Relaxed point defects in ZnNi5Be4 (R-3m)

Each is one defect in a periodic cell, named by the atoms that it adds and removes. Nearby atoms may have rearranged, and its site needn't be the most stable one. Unless it was free, the lattice is the bulk crystal's, which may come from another functional.

One interstitial H atom (Be16HNi20Zn4), relaxed in r2SCAN with the lattice free:
41
Lattice="3.6562 6.6738 0.2195 7.3122 -0.0001 0 -3.6561 1.962 -7.6572" pbc="T T T"
Zn 0.003 1.974 -7.644
Zn 3.659 1.974 -7.644
Zn 1.831 5.334 -7.529
Ni -1.825 3.13 -6.685
Ni 1.831 3.139 -6.709
Ni -0.007 6.471 -6.606
Ni 3.669 6.471 -6.606
Be 0.006 4.255 -5.984
Be 3.656 4.255 -5.984
Be 1.831 7.582 -5.874
Be 5.487 7.602 -5.86
Ni 0.001 2.06 -5.232
Ni 3.661 2.06 -5.232
Ni 5.487 5.404 -5.158
Ni 1.831 5.4 -5.133
Be 1.831 3.174 -4.51
Be 5.487 3.203 -4.483
Be 3.652 6.519 -4.406
Be 7.322 6.519 -4.406
Ni 0.021 4.304 -3.727
Ni 3.641 4.304 -3.727
Ni 5.487 7.647 -3.59
Ni 1.831 7.652 -3.602
Be -0.002 2.115 -3.023
Be 3.664 2.115 -3.023
Be 5.487 5.282 -3.014
Be 1.831 5.456 -2.923
Ni 1.831 3.246 -2.304
Ni 5.487 3.209 -2.284
Ni 3.666 6.567 -2.191
Ni 7.308 6.567 -2.191
H 5.487 6.603 -2.141
Be 5.487 1.036 -1.561
Be 3.652 4.379 -1.46
Be 7.322 4.379 -1.46
Be 1.831 1.204 -1.415
Ni 3.688 2.196 -0.809
Ni 7.287 2.196 -0.809
Ni 5.487 5.529 -0.747
Ni 9.143 5.524 -0.718
Zn 1.831 3.337 0.1
